Relaxed structures from a DFT study of interstitial H in amorphous In-Sn-Zn oxide (In:Sn:Zn = 3:1:2)

They can include metastable forms and reference structures, such as a clean host or a free molecule. Learned potentials proposed many of the starting structures, and made any amorphous part.

A periodic cell (HIn30O85Sn10Zn20, charge -1), relaxed in r2SCAN:
146
Lattice="12.2497 0 0 0 12.2497 0 0 0 12.2497" pbc="T T T"
In 2.137 6.268 0.039
In 4.185 0.114 0.052
In 11.33 6.761 0.07
Zn 1.198 11.843 0.079
O 9.439 5.856 0.187
O 2.28 8.424 0.161
O 5.284 8.562 0.271
O 9.854 11.363 0.382
In 5.235 6.31 0.686
In 7.511 12.192 0.696
In 9.6 3.614 0.752
O 5.526 4.072 0.795
O 8.005 8.723 0.937
Sn 9.835 9.466 1.089
O 8.818 1.621 1.246
O 2.626 11.372 1.306
O 0.489 5.996 1.351
O 5.555 11.424 1.409
O 1.566 2.651 1.605
In 3.626 3.513 1.622
In 10.793 0.854 1.666
O 4.066 1.471 1.669
O 3.441 5.756 1.72
O 10.502 7.705 1.818
Zn 8.563 6.64 1.865
Zn 5.514 9.559 1.944
In 2.04 9.448 1.952
O 0.251 11.986 2.21
O 11.041 2.929 2.287
O 6.574 6.322 2.256
Zn 6.731 4.234 2.374
O 8.652 4.522 2.403
Sn 0.312 4.291 2.468
In 2.025 0.843 2.656
O 3.832 9.038 2.876
O 7.532 12.102 2.9
O 9.894 9.984 3.122
In 5.4 0.488 3.18
O 6.487 2.442 3.314
O 0.484 9.242 3.381
Zn 8.408 1.503 3.46
Zn 10.838 8.069 3.628
O 6.466 9.163 3.686
O 10.396 0.589 3.807
O 4.15 3.924 3.799
In 3.377 5.872 3.836
Zn 8.049 10.488 3.906
H 1.206 3.143 4
O 8.859 6.95 3.953
In 11.636 11.066 3.965
O 3.455 1.036 4.204
In 6.748 7.103 4.225
O 1.018 2.217 4.266
O 1.528 6.51 4.343
In 9.195 4.823 4.442
O 11.328 4.456 4.551
O 4.977 11.265 4.727
In 11.153 2.288 4.812
O 6.834 4.95 4.765
O 4.681 7.17 4.798
Sn 4.62 9.227 4.761
Zn 1.526 8.329 4.855
O 9.043 2.7 4.963
O 0.964 11.905 5.024
Sn 5.822 3.19 5.081
Zn 2.976 11.682 5.294
O 11.172 7.56 5.4
O 2.749 9.731 5.386
Zn 0.272 5.67 5.608
In 2.615 2.341 5.712
O 8.004 10.906 5.749
O 6.461 1.268 5.77
Zn 9.202 7.511 6.055
O 1.91 4.271 6.171
O 9.112 5.562 6.445
O 7.224 7.658 6.377
O 4.357 3.196 6.47
O 11.325 10.743 6.461
In 6.101 11.526 6.546
O 12.058 1.862 6.748
O 4.926 9.533 6.817
O 2.458 0.668 6.933
In 8.227 1.995 6.851
O 1.49 7.974 6.919
In 11.799 8.774 6.943
O 6.801 3.519 6.989
Zn 3.531 5.037 7.025
In 7.023 5.6 6.972
Sn 0.567 12.095 7.013
O 9.685 0.663 7.384
Zn 2.985 9.304 7.447
In 9.217 10.864 7.446
O 12.12 5.597 7.593
O 5.019 6.012 7.626
O 9.727 8.687 7.635
Zn 6.436 8.789 7.842
Zn 1.018 3.958 7.885
Zn 10.243 5.149 7.9
O 4.978 0.203 8.217
O 1.827 10.842 8.207
In 5.375 2.412 8.257
O 9.605 3.292 8.296
O 7.189 10.634 8.268
Sn 10.985 1.844 8.53
O 2.462 5.167 8.728
In 1.271 6.892 8.81
O 7.212 1.484 8.872
O 12.126 0.233 8.951
O 3.356 2.326 8.967
O 7.439 5.627 9.007
O 12.052 8.498 9.043
In 3.014 0.239 9.136
O 0.164 3.126 9.432
O 2.607 8.53 9.361
O 9.943 10.59 9.54
In 5.494 6.205 9.646
O 10.25 6.034 9.729
O 5.705 8.427 9.743
Sn 10.163 8.587 9.666
Zn 1.129 9.818 9.752
In 6.349 11.88 9.786
Zn 8.469 2.505 9.875
O 5.428 3.907 9.957
O 9.944 1.273 10.228
In 3.376 3.994 10.158
O 8.414 7.932 10.222
Zn 11.664 4.746 10.29
O 4.202 11.071 10.582
Sn 8.457 5.787 10.672
Sn 10.933 11.852 10.744
O 0.601 6.293 10.785
In 3.851 8.921 10.962
O 3.966 6.351 11.132
O 2.371 0.897 11.207
O 0.258 10.665 11.171
O 8.187 3.768 11.288
O 7.257 10.744 11.326
Sn 6.996 8.729 11.396
O 6.758 6.526 11.508
O 6.136 1.063 11.571
Zn 6.257 3.046 11.558
O 10.696 8.648 11.635
In 0.897 2.539 11.709
O 2.421 4.055 11.919
O 11.467 3.872 11.999
O 11.896 0.891 12.066

A periodic cell (HIn30O85Sn10Zn20, charge -1), relaxed in HSE06:
146
Lattice="12.2497 0 0 0 12.2497 0 0 0 12.2497" pbc="T T T"
In 4.184 0.092 0.043
In 2.165 6.327 0.012
In 11.336 6.855 0.077
O 2.345 8.472 0.13
Zn 1.175 11.794 0.081
O 9.5 5.821 0.215
O 5.294 8.532 0.236
O 9.858 11.376 0.374
In 5.265 6.278 0.675
In 7.484 12.18 0.68
In 9.567 3.581 0.804
O 5.527 4.054 0.82
O 7.961 8.818 0.943
Sn 9.793 9.5 1.109
O 8.791 1.59 1.221
O 0.546 6.191 1.316
O 2.609 11.367 1.303
O 5.545 11.398 1.392
O 1.597 2.514 1.476
O 4.093 1.458 1.637
In 3.622 3.491 1.623
In 10.766 0.82 1.664
O 3.462 5.758 1.689
O 10.428 7.729 1.823
Zn 8.6 6.571 1.927
In 2.072 9.431 1.944
Zn 5.545 9.523 1.923
Sn 0.293 4.182 2.018
O 0.226 11.958 2.196
O 10.975 2.849 2.327
O 6.578 6.317 2.256
Zn 6.707 4.229 2.429
O 8.635 4.487 2.441
In 1.99 0.809 2.64
O 3.85 9.052 2.866
O 7.502 12.099 2.881
In 5.371 0.471 3.144
O 9.903 10.025 3.104
O 6.422 2.42 3.349
O 0.516 9.237 3.368
Zn 8.386 1.476 3.478
Zn 10.956 8.092 3.582
O 6.462 9.147 3.697
O 10.395 0.567 3.816
H 1.089 3.188 3.847
O 4.053 3.911 3.791
In 3.368 5.883 3.787
Zn 8.036 10.493 3.9
O 8.814 6.886 3.975
In 11.639 11.072 3.96
O 3.418 1.003 4.155
O 1.004 2.277 4.184
In 6.728 7.08 4.233
O 1.564 6.491 4.424
In 9.197 4.804 4.495
O 11.244 4.4 4.737
Sn 4.627 9.236 4.745
O 4.98 11.277 4.72
In 11.139 2.303 4.758
O 6.786 4.922 4.777
O 4.665 7.179 4.764
Zn 1.521 8.315 4.892
O 8.994 2.671 4.96
O 0.958 11.904 5.015
Sn 5.833 3.161 5.12
Zn 2.968 11.684 5.298
O 11.091 7.691 5.391
O 2.764 9.726 5.37
In 2.606 2.374 5.603
Zn 0.337 5.511 5.595
O 7.988 10.899 5.744
O 6.474 1.271 5.818
Zn 9.183 7.521 6.036
O 1.909 4.228 6.234
O 7.208 7.642 6.377
O 4.349 3.16 6.454
O 9.092 5.579 6.485
O 11.334 10.774 6.495
In 6.097 11.537 6.536
O 12.016 1.833 6.727
O 4.926 9.545 6.795
O 2.435 0.735 6.897
In 8.228 2.011 6.865
O 6.79 3.52 7.016
In 7.033 5.595 7
O 1.441 8.043 6.951
In 11.751 8.8 6.964
Sn 0.566 12.131 6.997
Zn 3.542 4.999 7.059
O 9.644 0.662 7.422
Zn 2.977 9.326 7.436
In 9.197 10.887 7.425
O 12.142 5.6 7.605
O 5.037 5.974 7.657
O 9.693 8.74 7.679
Zn 6.439 8.808 7.814
Zn 10.263 5.145 7.912
Zn 1.032 3.971 7.965
O 4.973 0.223 8.212
O 1.851 10.897 8.191
In 5.373 2.424 8.278
O 9.608 3.271 8.268
O 7.173 10.657 8.252
Sn 10.975 1.837 8.507
O 2.463 5.199 8.75
In 1.241 6.908 8.801
O 12.127 0.254 8.94
O 7.195 1.497 8.903
O 3.38 2.372 9.033
O 7.477 5.653 9.033
In 3.026 0.282 9.089
O 12.009 8.517 9.064
O 2.608 8.543 9.363
O 0.152 3.106 9.505
O 9.903 10.68 9.558
In 5.551 6.216 9.655
O 5.741 8.417 9.741
Sn 10.145 8.72 9.695
Zn 1.131 9.843 9.708
O 10.273 5.849 9.794
In 6.345 11.889 9.778
Zn 8.483 2.515 9.867
O 5.471 3.911 9.976
O 9.984 1.325 10.241
In 3.437 4.09 10.186
O 8.482 7.915 10.282
Zn 11.727 4.717 10.442
O 4.245 11.074 10.572
Sn 8.495 5.763 10.705
Sn 10.94 11.897 10.748
O 0.608 6.323 10.78
In 3.884 8.968 10.93
O 4.001 6.271 11.118
O 0.235 10.676 11.125
O 2.381 0.81 11.151
O 8.22 3.754 11.319
O 7.253 10.739 11.3
Sn 7.012 8.726 11.393
O 6.801 6.525 11.522
O 6.129 1.047 11.575
In 1.002 2.431 11.58
Zn 6.266 3.03 11.58
O 10.68 8.715 11.662
O 2.402 4.047 11.902
O 11.909 0.895 12.066
O 11.638 3.876 12.244

A periodic cell (HIn30O85Sn10Zn20, charge -1), relaxed in r2SCAN:
146
Lattice="12.2497 0 0 0 12.2497 0 0 0 12.2497" pbc="T T T"
In 2.231 6.543 0.03
Zn 1.156 11.773 0.042
O 5.336 8.507 0.189
O 9.566 5.797 0.257
In 11.443 6.795 0.252
O 9.803 11.221 0.348
In 5.302 6.276 0.654
In 7.441 12.168 0.659
O 8.839 1.513 0.827
In 9.607 3.533 0.816
O 5.507 4.085 0.77
O 8.034 8.622 0.962
Sn 9.85 9.364 1.193
O 5.488 11.352 1.327
O 4.336 1.553 1.395
O 1.567 2.235 1.422
O 2.494 11.391 1.352
In 3.569 3.445 1.54
O 0.836 7.283 1.465
O 3.468 5.888 1.608
In 10.535 0.659 1.726
In 1.917 9.323 1.781
Zn 5.344 9.508 1.853
Zn 8.595 6.57 1.976
O 10.467 7.598 2.009
Sn 0.42 3.729 2.228
O 12.187 11.738 2.198
O 6.544 6.236 2.298
O 10.912 2.69 2.389
Zn 6.686 4.151 2.361
O 8.61 4.428 2.44
In 1.613 0.605 2.826
O 3.702 9.038 2.852
O 7.431 12.139 2.889
In 5.302 0.544 3.014
O 9.73 10.106 3.052
O 6.102 2.555 3.372
Zn 11.865 7.541 3.353
O 0.562 9.298 3.457
O 3.419 3.967 3.602
O 6.358 9.111 3.625
In 3.173 6.017 3.656
Zn 7.902 10.338 3.757
H 11.604 4.839 3.908
O 10.289 0.461 3.983
O 3.347 1.025 3.953
O 0.827 2.43 3.959
O 8.684 6.813 4.014
In 11.482 10.899 4.06
O 1.316 6.644 4.269
In 6.607 7.039 4.253
Zn 8.381 0.676 4.451
In 9.029 4.741 4.506
Sn 4.579 9.299 4.699
O 5.01 11.359 4.696
In 11.138 2.241 4.758
O 11.224 4.581 4.766
O 4.516 7.194 4.766
O 0.922 11.974 4.848
O 6.765 4.91 4.888
Zn 1.624 8.462 4.92
In 2.568 2.649 5.187
O 9.084 2.697 5.166
Sn 6.02 3.066 5.254
O 11.197 7.559 5.288
Zn 3.067 11.859 5.309
O 2.786 9.887 5.432
O 8.116 11.061 5.579
O 6.825 1.22 5.756
Zn 0.373 5.807 5.804
Zn 9.264 7.479 5.859
O 1.933 4.403 6.193
O 4.354 3.131 6.317
O 7.254 7.665 6.344
O 11.413 10.724 6.388
O 9.143 5.548 6.5
In 6.15 11.536 6.503
O 2.449 0.899 6.725
O 12.054 1.95 6.702
O 5.003 9.55 6.743
O 1.508 7.947 6.873
In 11.789 8.716 6.893
Sn 0.634 12.2 6.869
Zn 3.599 5.013 7.027
In 7.09 5.631 7.029
In 8.361 2.11 7.126
O 6.799 3.506 7.131
O 9.758 0.625 7.394
Zn 3.052 9.334 7.407
In 9.276 10.842 7.397
O 9.76 8.677 7.613
O 12.167 5.587 7.709
O 5.083 5.972 7.65
Zn 6.491 8.78 7.792
Zn 1.123 3.92 7.925
Zn 10.276 5.153 7.961
O 5.014 0.298 8.112
O 1.945 10.926 8.072
O 7.233 10.665 8.17
In 5.357 2.466 8.35
O 9.702 3.278 8.428
Sn 11.084 1.805 8.536
O 0.041 0.248 8.829
O 2.505 5.192 8.75
In 1.323 6.906 8.851
In 2.999 0.355 8.979
O 7.254 1.508 8.951
O 3.343 2.441 9.011
O 12.115 8.498 9.018
O 7.54 5.587 9.051
O 2.678 8.57 9.246
O 0.221 3.116 9.502
O 9.979 10.56 9.518
Zn 1.197 9.915 9.616
In 5.6 6.173 9.662
O 5.815 8.402 9.689
Sn 10.245 8.574 9.694
In 6.364 11.882 9.746
O 10.342 5.976 9.794
O 5.461 3.899 10.009
Zn 8.533 2.385 10.088
O 10.031 1.197 10.185
O 8.501 7.893 10.225
In 3.411 4.123 10.274
Zn 11.736 4.724 10.438
O 4.31 11.148 10.445
Sn 8.559 5.75 10.734
In 4.018 9.055 10.773
Sn 10.874 11.766 10.843
O 0.647 6.29 10.901
O 2.345 0.774 11.068
O 4.013 6.223 11.075
O 0.259 10.621 11.07
O 7.268 10.7 11.278
O 8.218 3.768 11.353
Sn 7.092 8.693 11.408
O 6.148 1.02 11.488
O 6.844 6.505 11.513
In 0.933 2.374 11.557
Zn 6.25 2.981 11.608
O 10.715 8.602 11.709
O 2.358 4.008 11.992
O 11.866 0.803 12.103
O 2.503 8.678 12.13
In 4.109 0.087 12.234
O 11.593 3.815 12.177

A periodic cell (HIn30O85Sn10Zn20, charge -1), relaxed in HSE06:
146
Lattice="12.2497 0 0 0 12.2497 0 0 0 12.2497" pbc="T T T"
In 2.242 6.603 0.02
In 11.445 6.826 0.25
O 5.347 8.498 0.178
O 9.592 5.791 0.261
O 9.81 11.213 0.367
In 5.31 6.264 0.651
In 7.429 12.174 0.663
O 8.853 1.494 0.826
In 9.611 3.52 0.823
O 5.497 4.081 0.785
O 8.033 8.628 0.954
Sn 9.836 9.362 1.206
O 2.474 11.396 1.339
O 5.486 11.359 1.329
O 4.335 1.545 1.386
O 1.561 2.227 1.421
O 0.839 7.322 1.444
In 3.558 3.427 1.518
O 3.464 5.929 1.583
In 10.539 0.66 1.739
In 1.927 9.34 1.791
Zn 5.344 9.506 1.842
Zn 8.602 6.544 1.981
O 10.466 7.608 2.006
Sn 0.414 3.717 2.213
O 12.176 11.748 2.22
O 6.538 6.227 2.302
O 10.909 2.683 2.393
Zn 6.675 4.143 2.379
O 8.606 4.407 2.442
In 1.6 0.606 2.816
O 3.706 9.075 2.852
O 7.417 12.146 2.887
In 5.289 0.545 3.01
O 9.73 10.104 3.056
O 6.077 2.549 3.399
Zn 11.863 7.561 3.358
O 0.567 9.309 3.458
O 3.366 3.984 3.552
In 3.157 6.028 3.619
O 6.356 9.102 3.635
Zn 7.895 10.347 3.762
O 3.332 1.02 3.933
H 11.584 4.829 3.891
O 10.285 0.461 3.987
O 0.819 2.423 3.953
O 8.668 6.784 4.013
In 11.482 10.904 4.061
O 1.32 6.651 4.272
In 6.599 7.025 4.253
Zn 8.376 0.674 4.452
In 9.018 4.727 4.513
In 11.132 2.241 4.743
O 11.21 4.581 4.749
O 4.509 7.198 4.725
Sn 4.585 9.303 4.692
O 5.012 11.367 4.7
O 0.929 11.958 4.844
O 6.768 4.894 4.905
Zn 1.614 8.471 4.933
In 2.57 2.659 5.155
O 9.082 2.694 5.174
Sn 6.036 3.054 5.274
O 11.18 7.583 5.297
Zn 3.061 11.858 5.295
O 2.804 9.877 5.428
O 8.102 11.064 5.589
O 6.832 1.222 5.779
Zn 0.378 5.787 5.794
Zn 9.256 7.456 5.851
O 1.932 4.382 6.196
O 4.357 3.135 6.284
O 7.251 7.639 6.343
O 11.42 10.726 6.38
O 9.138 5.534 6.507
In 6.143 11.54 6.506
O 2.442 0.91 6.707
O 12.02 1.921 6.675
O 5.013 9.55 6.726
Sn 0.637 12.207 6.844
O 1.474 7.981 6.89
In 11.758 8.724 6.903
Zn 3.607 4.981 7.041
In 7.095 5.619 7.046
In 8.366 2.103 7.135
O 6.799 3.494 7.147
O 9.741 0.615 7.42
Zn 3.048 9.34 7.405
In 9.26 10.854 7.398
O 9.746 8.72 7.642
O 12.168 5.601 7.702
O 5.096 5.945 7.671
Zn 6.492 8.783 7.781
Zn 1.119 3.94 7.935
Zn 10.277 5.139 7.971
O 5.019 0.307 8.125
O 1.97 10.947 8.06
O 7.221 10.677 8.17
In 5.381 2.465 8.375
O 9.715 3.248 8.415
Sn 11.097 1.784 8.524
O 0.075 0.256 8.784
O 2.495 5.212 8.756
In 2.994 0.39 8.94
In 1.305 6.916 8.851
O 7.26 1.509 8.97
O 3.37 2.46 8.997
O 12.085 8.495 9.027
O 7.546 5.601 9.067
O 2.67 8.572 9.256
O 0.223 3.101 9.496
O 9.961 10.601 9.543
Zn 1.185 9.933 9.576
In 5.613 6.171 9.672
O 5.828 8.393 9.695
Sn 10.234 8.64 9.714
O 10.339 5.899 9.813
In 6.364 11.88 9.757
O 5.458 3.902 10.02
Zn 8.569 2.385 10.082
O 10.073 1.199 10.188
In 3.412 4.14 10.262
O 8.531 7.887 10.254
Zn 11.745 4.698 10.475
O 4.338 11.141 10.464
Sn 8.571 5.742 10.747
In 4.03 9.064 10.764
O 0.652 6.291 10.921
Sn 10.855 11.771 10.888
O 2.362 0.769 11.038
O 0.241 10.636 11.034
O 4.02 6.216 11.075
O 7.271 10.693 11.285
O 8.232 3.763 11.359
Sn 7.096 8.687 11.408
O 6.158 1.017 11.496
O 6.858 6.501 11.519
In 0.941 2.355 11.557
Zn 6.255 2.989 11.613
O 10.712 8.627 11.721
O 2.38 3.951 11.971
O 11.88 0.789 12.116
O 2.531 8.712 12.139
In 4.116 0.084 12.229
O 11.599 3.768 12.194
Zn 1.18 11.766 12.239
